Relaxed surfaces of W3Te4 (R-3)

Miller indices refer to the conventional cell with roughly a = 10.3 Å, c = 11.9 Å. A slab's termination, or an adsorbate's site, needn't be the most stable one. Unless it was free, the lattice is the bulk crystal's, which may come from another functional.

A (10-11) slab (16 Te and 12 W atoms), relaxed in r2SCAN+rVV10:
28
Lattice="7.1189 0 0 -0.3285 7.1113 0 0 0 27.2987" pbc="T T F"
Te 4.693 2.364 7.356
Te 1.014 1.153 7.985
W 2.395 3.445 8.353
Te 3.711 5.859 8.354
Te 0.13 4.781 9.121
W 3.312 1.257 9.542
W 4.704 3.603 9.817
W 1.105 2.442 10.428
W 2.443 4.796 10.677
Te 5.671 1.276 10.973
Te 2.089 0.21 11.824
W 3.388 2.641 11.937
Te 4.768 5.021 12.15
Te 0.979 3.773 12.825
Te 4.498 1.962 14.474
Te 0.709 0.714 15.149
W 2.088 3.095 15.362
Te 3.387 5.525 15.474
Te -0.194 4.459 16.326
W 3.034 0.94 16.622
W 4.372 3.294 16.871
W 0.773 2.132 17.481
W 2.165 4.479 17.757
Te 5.346 0.954 18.178
W 3.081 2.291 18.945
Te 1.437 6.988 18.945
Te 4.463 4.583 19.314
Te 0.783 3.371 19.943

A (2-1-13) slab (32 Te and 24 W atoms), relaxed in r2SCAN+rVV10:
56
Lattice="7.1189 0 0 -0.3285 16.2062 0 0 0 29.623" pbc="T T F"
Te 4.361 14.725 7.343
Te 0.76 13.464 7.403
W 2.09 15.398 8.773
W 2.982 12.928 8.891
Te 3.746 1.349 9.777
Te 0.136 0.053 9.999
Te 5.356 12.274 10.137
W 4.371 14.909 10.133
W 0.77 13.606 10.194
Te 1.824 10.979 10.354
Te 0.69 3.663 10.525
Te 4.357 5.035 10.493
W 2.122 15.617 11.438
W 3.027 13.11 11.647
W 2.062 5.57 11.87
W 2.977 3.074 11.963
Te 4.464 15.133 12.845
Te 3.371 7.733 12.922
Te 0.648 13.737 12.921
Te 6.914 6.429 13.145
Te 5.343 2.474 13.249
W 0.779 3.752 13.289
W 4.375 5.069 13.251
Te 1.773 1.139 13.566
Te 4.164 11.378 13.593
Te 0.385 9.978 13.659
W 2.107 5.763 14.547
W 3.061 3.277 14.73
W 1.758 12.023 14.893
W 2.713 9.537 15.076
Te 0.656 3.922 16.03
Te 4.434 5.323 15.964
Te 3.047 14.162 16.057
W 4.041 11.549 16.334
W 0.444 10.232 16.372
Te 6.596 12.827 16.374
Te 5.025 8.871 16.478
Te 4.172 1.563 16.702
Te 1.449 7.568 16.701
Te 0.356 0.167 16.778
W 1.842 12.226 17.66
W 2.758 9.731 17.753
W 1.793 2.191 17.976
W 2.37 15.89 18.185
Te 0.463 10.266 19.13
Te 4.13 11.637 19.097
Te 2.996 4.322 19.269
W 4.049 1.695 19.429
W 0.448 0.391 19.49
Te 6.582 3.026 19.486
Te 4.684 15.247 19.624
Te 1.074 13.951 19.846
W 1.837 2.373 20.732
W 2.402 16.108 20.85
Te 4.06 1.837 22.22
Te 0.459 0.576 22.28

A (11-23) slab (32 Te and 24 W atoms), relaxed in r2SCAN+rVV10:
56
Lattice="7.1189 0 0 0.3285 16.2062 0 0 0 29.5378" pbc="T T F"
Te 1.674 15.659 7.468
Te 4.947 0.545 8.157
Te 2.739 11.938 8.426
W 3.911 14.373 8.369
Te 6.288 13.127 9.007
W 2.672 0.243 9.693
W 1.706 14.143 9.826
Te 1.405 9.163 10.415
W 5.299 15.254 10.524
W 3.954 12.911 10.707
Te 5.073 10.298 11.116
Te 0.403 0.22 11.215
W 3.637 7.97 11.377
Te 2.472 5.499 11.463
Te 4.005 1.43 11.732
Te 5.996 6.684 11.978
W 3.05 15.073 11.998
Te 1.599 12.69 12.159
W 2.707 10.076 12.669
W 1.424 7.744 12.792
Te 5.387 13.858 12.866
W 5.009 8.869 13.507
Te 1.02 2.824 13.665
W 3.715 6.528 13.699
Te 0.434 9.863 14.328
Te 4.796 3.999 14.418
W 3.32 1.604 14.506
Te 2.417 15.312 14.746
Te 4.045 11.161 14.792
W 2.813 8.663 15.031
Te 1.337 6.268 15.12
Te 5.7 0.404 15.21
W 2.418 3.739 15.838
Te 5.113 7.443 15.873
W 1.125 1.398 16.031
W 4.71 2.523 16.746
Te 1.075 12.615 16.672
W 3.427 0.191 16.868
Te 4.863 13.783 17.379
W 3.412 11.4 17.54
Te 0.138 3.583 17.56
Te 2.128 8.838 17.806
Te 3.661 4.768 18.075
W 2.496 2.297 18.161
Te 5.73 10.047 18.323
Te 1.389 16.175 18.422
W 2.508 13.563 18.831
W 1.163 11.219 19.014
Te 4.728 1.104 19.122
W 4.756 12.33 19.711
W 3.461 10.024 19.845
Te 7.293 13.346 20.531
Te 3.723 14.536 21.112
W 2.551 12.1 21.168
Te 1.187 9.722 21.381
Te 4.788 10.814 22.07

A (01-12) slab (24 Te and 18 W atoms), relaxed in r2SCAN+rVV10:
42
Lattice="7.1189 0 0 0 10.2973 0 0 0 30.2661" pbc="T T F"
Te 1.377 0.063 7.381
Te 4.975 1.293 7.708
W 3.602 9.397 8.634
W 2.701 1.489 9.271
Te 2.451 7.09 9.438
Te 5.981 8.401 9.621
W 1.401 9.631 10.086
W 4.997 0.604 10.417
Te 0.428 1.932 10.715
Te 4.028 3.237 10.863
W 3.647 8.734 11.313
W 2.741 0.879 11.879
Te 1.024 5.16 12.278
Te 4.778 6.514 12.661
Te 1.277 8.955 12.741
Te 5.085 0.011 13.073
W 3.324 4.268 13.478
W 2.379 6.685 14.115
Te 2.103 1.926 14.432
Te 5.681 3.294 14.503
W 1.114 4.499 14.946
W 4.691 5.798 15.32
Te 0.124 7.004 15.763
Te 3.702 8.371 15.835
W 3.426 3.612 16.151
W 2.481 6.029 16.788
Te 0.72 10.287 17.193
Te 4.528 1.342 17.525
Te 1.027 3.784 17.605
Te 4.781 5.138 17.988
W 3.065 9.419 18.387
W 2.158 1.564 18.953
Te 1.777 7.061 19.403
Te 5.377 8.365 19.551
W 0.808 9.693 19.849
W 4.404 0.666 20.18
Te 6.943 1.896 20.645
Te 3.355 3.207 20.828
W 3.104 8.809 20.995
W 2.203 0.901 21.632
Te 0.83 9.004 22.558
Te 4.428 10.234 22.885
